Relaxed structures: I-42d AgInSe2(101) on I-42d CuBSe2(101)

3 cells of AgInSe2(101) on 4 of CuBSe2(101), with [010] along [11-1]; the film is strained by −0.5% and −4.5% in the plane and +2.8% along its normal. The learned potential PET-MAD placed the film on the substrate, for up to three pairs of terminations. DFT then relaxed up to 6 Å on each side of the interface, with the rest of the substrate held and the rest of the film rigid, and the same atoms of each slab alone.

The interface (Ag30B32Cu32In30Se124), relaxed in r2SCAN+rVV10:
248
Lattice="-2.6367 5.4954 0 -18.4566 -5.4954 0 0 0 60.48" pbc="T T F"
Se -16.498 -2.84 7.532
Se -11.224 -2.84 7.532
Se -8.588 2.655 7.532
Se -3.314 2.655 7.532
Cu -18.374 -3.973 7.802
Cu -15.737 1.523 7.802
Cu -10.464 1.523 7.802
Cu -5.19 1.523 7.802
Cu -18.206 -1.572 8.584
Cu -12.933 -1.572 8.584
Cu -7.66 -1.572 8.584
Cu -5.023 3.924 8.584
Se -17.213 0.511 9.134
Se -11.939 0.511 9.134
Se -6.666 0.511 9.134
Se -1.393 0.511 9.134
B -15.88 -3.339 9.433
B -13.243 2.156 9.433
B -7.97 2.156 9.433
B -2.696 2.156 9.433
Se -20.021 -1.675 10.062
Se -14.748 -1.675 10.062
Se -9.474 -1.675 10.062
Se -6.838 3.82 10.062
B -18.454 -5.471 10.631
B -15.817 0.025 10.631
B -10.544 0.025 10.631
B -5.271 0.025 10.631
Se -17.153 -3.896 10.998
Se -14.517 1.599 10.998
Se -9.243 1.599 10.998
Se -3.97 1.599 10.998
Cu -18.459 -2.085 11.787
Cu -13.186 -2.085 11.787
Cu -7.912 -2.085 11.787
Cu -5.276 3.41 11.787
Se -16.895 -0.406 12.362
Se -11.621 -0.406 12.362
Se -6.348 -0.406 12.362
Se -3.711 5.089 12.362
Cu -15.82 -4.21 12.937
Cu -13.183 1.285 12.937
Cu -7.91 1.285 12.937
Cu -2.637 1.285 12.937
Se -19.775 -2.403 13.729
Se -14.502 -2.403 13.729
Se -9.228 -2.403 13.729
Se -6.592 3.092 13.729
B -15.82 -0.83 14.094
B -10.547 -0.83 14.094
B -5.273 -0.83 14.094
B -2.637 4.666 14.094
Se -17.381 -4.635 14.672
Se -14.745 0.86 14.672
Se -9.472 0.86 14.672
Se -4.198 0.86 14.672
B -18.457 -2.945 15.25
B -13.183 -2.945 15.25
B -10.547 2.55 15.25
B -5.273 2.55 15.25
Se -17.138 -1.372 15.615
Se -11.865 -1.372 15.615
Se -6.592 -1.372 15.615
Se -3.955 4.124 15.615
Cu -18.457 0.435 16.407
Cu -13.183 0.435 16.407
Cu -7.91 0.435 16.407
Cu -2.637 0.435 16.407
Se -14.258 -3.37 16.985
Se -11.622 2.125 16.985
Se -6.348 2.125 16.985
Se -1.075 2.125 16.985
Cu -15.82 -1.68 17.564
Cu -10.547 -1.68 17.564
Cu -7.91 3.815 17.564
Cu -2.637 3.815 17.564
Se -19.775 0.127 18.356
Se -14.502 0.127 18.356
Se -9.228 0.127 18.356
Se -3.955 0.127 18.356
B -18.457 -3.795 18.72
B -13.183 -3.795 18.72
B -10.547 1.7 18.72
B -5.273 1.7 18.72
Se -17.381 -2.105 19.299
Se -12.108 -2.105 19.299
Se -9.472 3.39 19.299
Se -4.198 3.39 19.299
B -18.47 -0.415 19.864
B -13.178 -0.403 19.854
B -7.906 -0.404 19.885
B -2.649 -0.424 19.884
Se -17.145 1.147 20.235
Se -1.357 1.17 20.224
Se -6.57 1.148 20.281
Se -11.866 1.165 20.253
Cu -10.542 -2.502 21.031
Cu -7.891 2.973 21.026
Cu -15.802 -2.533 21.061
Cu -2.703 2.945 21.089
Se -19.567 -0.845 21.558
Se -14.235 -0.813 21.559
Se -8.979 -0.811 21.628
Se -3.691 -0.839 21.643
Cu -18.541 -4.741 22.137
Cu -15.854 0.806 22.186
Cu -10.503 0.906 22.193
Cu -5.302 0.825 22.307
Se -17.277 -2.881 22.847
Se -11.939 -2.864 22.918
Se -9.242 2.729 22.965
Se -3.925 2.618 23.091
B -18.46 -1.153 23.249
B -13.198 -1.203 23.313
B -7.902 -1.187 23.385
B -5.258 4.201 23.404
B -15.571 -3.2 23.713
Se -12.065 0.41 23.981
Se -1.498 0.378 23.961
Se -17.399 0.474 23.965
Se -6.859 0.459 24.093
B -13.055 2.18 24.106
B -7.956 2.223 24.497
B -2.45 2.197 24.546
Se -14.686 -1.664 24.611
Se -9.321 -1.798 24.799
Se -19.519 -1.843 24.852
Se -6.703 3.846 24.856
Ag -0.131 -0.027 26.109
Ag -13.246 1.125 26.241
Se -9.101 1.869 26.269
Se -3.087 1.745 26.445
Se -13.037 -3.874 26.61
Ag -5.208 3.282 26.821
Ag -6.942 0.692 27.008
Ag -9.547 -0.629 27.206
Ag -16.774 -0.347 27.757
Se -19.431 -0.146 27.999
Se -12.04 -0.217 28.148
Se -4.967 -0.254 28.226
In -2.054 3.03 28.536
In -13.228 -2.482 28.695
In -8.869 3.063 28.662
Se -8.677 -1.883 29.341
Se -15.699 -1.975 29.42
Se -4.471 3.647 29.363
In -16.937 -4.136 30.133
In -12.431 1.401 30.122
In -5.462 1.394 30.17
Se -0.944 1.943 30.646
Se -12.224 -3.619 30.802
Se -7.921 1.867 30.755
Ag -15.978 -0.423 31.531
Ag -8.947 -0.423 31.531
Ag -1.916 -0.423 31.531
Se -18.428 0.253 32.197
Se -11.397 0.253 32.197
Se -4.366 0.253 32.197
Ag -19.429 -2.083 32.873
Ag -12.398 -2.083 32.873
Ag -8.003 3.413 32.873
Se -14.827 -1.431 33.651
Se -7.796 -1.431 33.651
Se -3.401 4.065 33.651
In -15.9 -3.691 34.27
In -11.505 1.805 34.27
In -4.474 1.805 34.27
Se -18.308 -3.127 34.997
Se -11.277 -3.127 34.997
Se -6.883 2.368 34.997
In -14.985 0.131 35.716
In -7.954 0.131 35.716
In -0.923 0.131 35.716
Se -17.412 0.715 36.338
Se -10.381 0.715 36.338
Se -3.35 0.715 36.338
Ag -18.412 -1.593 37.121
Ag -11.381 -1.593 37.121
Ag -6.986 3.902 37.121
Se -13.83 -0.917 37.787
Se -6.799 -0.917 37.787
Se -2.405 4.578 37.787
Ag -14.832 -3.253 38.463
Ag -10.437 2.242 38.463
Ag -3.406 2.242 38.463
Se -17.261 -2.601 39.241
Se -10.229 -2.601 39.241
Se -5.835 2.894 39.241
In -18.334 -4.861 39.86
In -13.939 0.634 39.86
In -6.908 0.634 39.86
Se -16.348 1.198 40.587
Se -9.316 1.198 40.587
Se -2.285 1.198 40.587
In -17.419 -1.04 41.306
In -10.388 -1.04 41.306
In -5.993 4.455 41.306
Se -19.846 -0.455 41.928
Se -12.815 -0.455 41.928
Se -5.784 -0.455 41.928
Ag -13.814 -2.764 42.711
Ag -9.42 2.732 42.711
Ag -2.389 2.732 42.711
Se -16.264 -2.088 43.377
Se -9.233 -2.088 43.377
Se -4.839 3.408 43.377
Ag -17.265 -4.424 44.053
Ag -12.871 1.072 44.053
Ag -5.84 1.072 44.053
Se -15.3 1.724 44.831
Se -8.269 1.724 44.831
Se -1.238 1.724 44.831
In -16.373 -0.536 45.45
In -9.342 -0.536 45.45
In -2.311 -0.536 45.45
Se -18.781 0.027 46.177
Se -11.75 0.027 46.177
Se -4.719 0.027 46.177
In -19.852 -2.211 46.896
In -12.821 -2.211 46.896
In -8.427 3.285 46.896
Se -15.249 -1.626 47.519
Se -8.217 -1.626 47.519
Se -3.823 3.869 47.519
Ag -16.328 -3.914 48.342
Ag -11.934 1.581 48.342
Ag -4.902 1.581 48.342
Se -18.797 -3.276 48.991
Se -11.766 -3.276 48.991
Se -7.372 2.22 48.991
Ag -15.097 -0.243 49.724
Ag -8.066 -0.243 49.724
Ag -1.035 -0.243 49.724
Se -17.675 0.366 50.276
Se -10.643 0.366 50.276
Se -3.612 0.366 50.276
In -18.998 -1.745 51.112
In -11.967 -1.745 51.112
In -7.572 3.75 51.112
In -15.679 -3.133 51.703
In -11.284 2.363 51.703
In -4.253 2.363 51.703
Se -14.256 -1.056 52.046
Se -7.225 -1.056 52.046
Se -2.83 4.44 52.046
Se -17.833 -3.076 52.961
Se -10.802 -3.076 52.961
Se -6.407 2.419 52.961
